Relaxed point defects in CuPSe2 (P21/c)

Each is one defect in a periodic cell, named by the atoms that it adds and removes. Nearby atoms may have rearranged, and its site needn't be the most stable one. Unless it was free, the lattice is the bulk crystal's, which may come from another functional.

One interstitial Se atom (Cu12P12Se25, charge -3, atomic moments summing to 0.6 μB), loosely relaxed in r2SCAN+rVV10:
49
Lattice="0.0268 7.2951 -6.2006 7.7025 0 -6.1646 -7.6489 -7.2951 -6.2367" pbc="T T T"
Se -2.086 -0.98 -15.123
P 1.126 0.731 -14.111
P -1.074 -2.773 -13.971
Cu -1.07 0.974 -14.025
Cu 1.109 -2.813 -13.889
Se -5.317 -0.745 -13.141
Se 2.212 -0.87 -13.018
Se 2.278 2.641 -12.868
Se -2.395 -2.465 -12.117
Se 5.413 4.452 -11.991
Se -2.241 1.015 -11.898
Cu -6.678 -1.102 -11.21
P -1.158 -0.721 -11.061
Cu 1.012 -0.694 -10.997
Cu -1.082 2.882 -10.954
P 6.517 6.292 -11.024
P 1.079 2.908 -10.876
Se 0.185 -3.694 -10.693
Cu -1.261 -5.511 -10.261
Se -5.598 -2.829 -9.968
P 2.338 -3.952 -9.904
Se 2.866 -1.813 -9.897
Se -5.555 0.587 -9.885
Se 2.221 4.593 -9.911
Se 2.079 1.154 -9.797
Se -2.056 -1.013 -8.956
Se -2.163 2.845 -8.793
P -0.623 -2.938 -8.591
Se 5.427 2.809 -8.635
Se -2.379 -4.373 -8.527
Cu 1.587 -2.743 -7.963
P -1.015 4.508 -7.786
Cu -1.21 0.922 -7.705
P 0.982 0.926 -7.665
Cu 1.169 4.62 -7.705
P -6.509 -6.219 -7.647
Cu 6.667 1.025 -7.603
Se 2.159 -0.737 -6.784
Se -5.359 -4.607 -6.715
Se 2.161 2.675 -6.626
Se -2.115 -2.601 -5.921
Se 5.256 0.653 -5.652
Se -2.337 0.775 -5.559
P -1.121 -0.968 -4.794
Cu 1.046 -0.861 -4.683
Cu -1.181 2.639 -4.635
P 0.998 2.713 -4.588
Se 2.116 0.958 -3.592
Se -1.956 -0.894 -2.538
